Relaxed point defects in AgInCd2HgS4Te (P1)

Each is one defect in a periodic cell, named by the atoms that it adds and removes. Nearby atoms may have rearranged, and its site needn't be the most stable one. Unless it was free, the lattice is the bulk crystal's, which may come from another functional.

One Ag vacancy (Ag5Cd12Hg6In6S24Te6), relaxed in r2SCAN+rVV10:
59
Lattice="-3.6696 9.2654 4.9981 3.6818 -3.1336 10.0875 21.9402 -6.3259 20.2121" pbc="T T T"
S 1.271 -0.205 4.667
S 1.243 3.38 6.796
In -1.421 7.613 7.875
S 3.616 -1.871 7.982
In 4.692 0.332 7.956
Te 7.317 -0.046 8.862
Te 1.17 7.137 8.852
Cd 1.319 2.433 9.134
S 3.732 1.834 9.708
Cd 7.333 -1.443 11.365
Cd 1.226 5.881 11.435
Hg 3.602 0.252 11.706
S 3.67 5.412 11.846
S 9.778 -1.814 11.855
S 6.026 0.169 12.848
In 7.129 2.371 13.018
Te 2.5 1.927 13.797
Cd 9.849 -2.77 14.179
Cd 3.703 4.481 14.205
S 6.136 3.871 14.743
S 12.255 -3.363 14.777
Ag 6.116 -1.077 15.067
S 8.508 -1.493 15.933
S 2.312 5.752 15.869
Cd 9.791 0.663 16.405
Hg 12.158 -4.759 16.908
S 12.22 0.246 16.902
Hg 6.059 2.487 16.877
S 8.461 2.207 17.92
S 14.564 -5 17.962
In 15.698 -2.799 18.094
In 9.596 4.408 18.052
Te 12.198 3.95 18.922
Te 18.294 -3.271 18.965
Cd 12.311 -0.68 19.239
S 14.709 -1.3 19.825
Ag 8.576 0.959 20.142
Ag 14.696 -6.287 20.164
S 10.957 0.558 21.004
Cd 18.386 -4.547 21.529
Cd 12.249 2.716 21.484
S 20.778 -5.141 21.889
Hg 14.608 -2.721 21.942
S 14.671 2.295 21.952
S 17.009 -2.983 22.981
In 18.118 -0.766 23.149
Te 13.444 -1.133 23.982
Cd 20.808 -5.899 24.266
Cd 14.85 1.357 24.287
S 17.252 0.817 24.836
Ag 17.111 -4.235 25.199
S 13.399 2.561 26.02
S 19.488 -4.653 26.057
Cd 20.764 -2.471 26.491
Hg 17.047 -0.659 26.828
Hg 23.322 -7.926 27
S 19.428 -0.943 28.006
Ag 19.561 -2.155 30.238
S 21.929 -2.622 31.1
